Relaxed point defects in LaBaTiAlO6 (P4/nmm)

Each is one defect in a periodic cell, named by the atoms that it adds and removes. Nearby atoms may have rearranged, and its site needn't be the most stable one. Unless it was free, the lattice is the bulk crystal's, which may come from another functional.

One interstitial Na atom (Al8Ba8La8NaO48Ti8, charge +1), relaxed in r2SCAN:
81
Lattice="5.5149 5.5149 -7.7738 5.5149 -5.5149 -7.7738 -5.5149 5.5149 -7.7738" pbc="T T T"
O 5.49 5.489 -21.53
O 4.073 4.079 -19.453
Ba 7.204 3.813 -19.418
Na 5.502 5.511 -19.444
Ba 3.807 7.217 -19.422
Ti 4.108 4.116 -17.46
Al 6.896 1.34 -17.433
Al 1.373 1.381 -17.447
O 5.543 2.739 -17.362
O 2.735 5.55 -17.367
O 2.736 2.742 -17.341
O 8.29 2.69 -17.337
O 2.683 8.296 -17.336
O 1.382 1.387 -15.55
O 6.882 1.375 -15.557
O 1.378 6.878 -15.556
La 4.12 1.39 -15.537
La 9.639 1.365 -15.517
La 1.384 4.126 -15.542
O 4.122 4.137 -15.529
La 1.36 9.648 -15.521
O 2.764 -0.038 -13.713
O 5.485 -0.017 -13.742
O 8.278 0.01 -13.71
O -0.046 2.767 -13.71
O 2.765 2.773 -13.737
O 5.463 2.77 -13.74
O -0.022 5.489 -13.741
O 2.763 5.47 -13.731
O 5.489 5.494 -13.726
O -0.001 8.283 -13.715
Ti 1.395 1.4 -13.624
Ti 6.83 1.374 -13.641
Al 4.127 4.133 -13.629
Ti 1.371 6.836 -13.641
O 4.197 -1.397 -11.677
Ba 6.896 -1.371 -11.66
O 4.122 4.125 -11.667
O -1.408 4.207 -11.678
Ba 6.843 4.176 -11.65
Ba 4.17 6.849 -11.651
Ba -1.377 6.904 -11.659
O 1.425 1.425 -11.63
Ba 4.115 1.367 -11.643
O 6.813 1.395 -11.626
Ba 1.358 4.121 -11.645
O 1.389 6.82 -11.626
Ti 4.186 -1.381 -9.661
Al 1.379 1.385 -9.671
Al 6.85 1.385 -9.658
Ti 4.121 4.127 -9.696
Ti -1.389 4.193 -9.661
O 5.55 -2.774 -9.568
O 0.009 0.017 -9.575
O 2.736 -0.013 -9.587
O 5.528 0.011 -9.561
O -0.021 2.742 -9.593
O 2.726 2.732 -9.561
O 5.498 2.727 -9.553
O 0.005 5.535 -9.562
O 2.726 5.504 -9.564
O -2.779 5.559 -9.57
La 1.373 -1.37 -7.784
La -1.376 1.379 -7.781
O 1.363 1.373 -7.792
La 4.107 1.395 -7.764
La 1.39 4.114 -7.769
O 4.137 -1.387 -7.747
O -1.395 4.143 -7.747
O 4.113 4.128 -7.74
O 2.723 -2.694 -5.967
O 2.772 0.006 -5.973
O -2.706 2.732 -5.965
O -0.004 2.781 -5.973
O 2.764 2.774 -5.97
Al 4.119 -1.346 -5.871
Al -1.355 4.127 -5.87
Al 4.114 4.12 -5.865
Ti 1.373 1.382 -5.833
O 1.377 1.384 -3.86
O 0.009 0.014 -1.794
